Relaxed surfaces of KBa12Ag5 (Immm)

Miller indices refer to the conventional cell with roughly a = 11.5 Å, b = 11.9 Å, c = 12.7 Å. A slab's termination, or an adsorbate's site, needn't be the most stable one. Unless it was free, the lattice is the bulk crystal's, which may come from another functional.

A (100) slab with Ba6K2 beyond the crystal's formula (Ag10Ba30K4, net moment 3.9 μB), relaxed in r2SCAN:
44
Lattice="12.0463 0 0 0 12.5984 0 0 0 29.0419" pbc="T T F"
K 0 10.268 7.642
Ba 0 2.495 7.946
Ba 2.069 6.262 8.656
Ba 9.977 6.262 8.656
Ba 6.023 3.979 9.264
Ba 6.023 8.575 9.266
Ba 3.833 0.02 9.433
Ba 8.213 0.02 9.433
Ag 4.502 6.303 11.289
Ag 7.544 6.303 11.289
Ag 6.023 11.087 11.543
K 0 12.569 11.509
Ag 6.023 1.477 11.563
Ag 0 6.305 11.741
Ba 2.257 8.878 11.735
Ba 9.789 8.878 11.735
Ba 2.24 3.712 11.78
Ba 9.806 3.712 11.78
Ba 6.023 4.14 13.601
Ba 6.023 8.438 13.603
Ba 3.979 12.579 13.949
Ba 8.067 12.579 13.949
Ba 2.044 6.319 15.092
Ba 10.002 6.319 15.092
Ba 0 2.16 15.441
Ba 0 10.459 15.439
Ba 3.783 2.588 17.262
Ba 8.263 2.588 17.262
Ba 3.766 10.019 17.307
Ba 8.28 10.019 17.307
Ag 6.023 12.593 17.301
Ag 0 4.822 17.479
K 6.023 6.329 17.533
Ag 0 7.81 17.499
Ag 1.521 12.595 17.753
Ag 10.525 12.595 17.753
Ba 2.19 6.279 19.609
Ba 9.856 6.279 19.609
Ba 0 2.32 19.778
Ba 0 10.323 19.776
Ba 3.954 0.037 20.386
Ba 8.092 0.037 20.386
Ba 6.023 3.804 21.096
K 6.023 8.63 21.4

A (100) slab with Ba8 beyond the crystal's formula (Ag10Ba32K2, net moment 4.1 μB), relaxed in r2SCAN:
44
Lattice="12.0463 0 0 0 12.5984 0 0 0 29.0419" pbc="T T F"
Ba 0 2.35 7.873
Ba 0 10.249 7.873
Ba 2.05 6.299 8.578
Ba 9.997 6.299 8.578
Ba 6.023 4.006 9.194
Ba 6.023 8.592 9.194
Ba 3.801 0 9.402
Ba 8.246 0 9.402
Ag 4.509 6.299 11.256
Ag 7.537 6.299 11.256
Ag 6.023 1.475 11.536
Ag 6.023 11.123 11.536
K 0 0 11.644
Ag 0 6.299 11.633
Ba 2.227 3.72 11.714
Ba 9.82 3.72 11.714
Ba 2.227 8.878 11.714
Ba 9.82 8.878 11.714
Ba 6.023 4.141 13.547
Ba 6.023 8.457 13.547
Ba 3.992 0 13.998
Ba 8.054 0 13.998
Ba 2.031 6.299 15.043
Ba 10.015 6.299 15.043
Ba 0 2.158 15.494
Ba 0 10.44 15.494
Ba 3.797 2.579 17.328
Ba 8.25 2.579 17.328
Ba 3.797 10.02 17.328
Ba 8.25 10.02 17.328
Ag 6.023 0 17.409
K 6.023 6.299 17.398
Ag 0 4.824 17.506
Ag 0 7.775 17.506
Ag 1.514 0 17.786
Ag 10.533 0 17.786
Ba 2.223 6.299 19.64
Ba 9.824 6.299 19.64
Ba 0 2.293 19.848
Ba 0 10.305 19.848
Ba 3.974 0 20.464
Ba 8.073 0 20.464
Ba 6.023 3.949 21.168
Ba 6.023 8.649 21.168
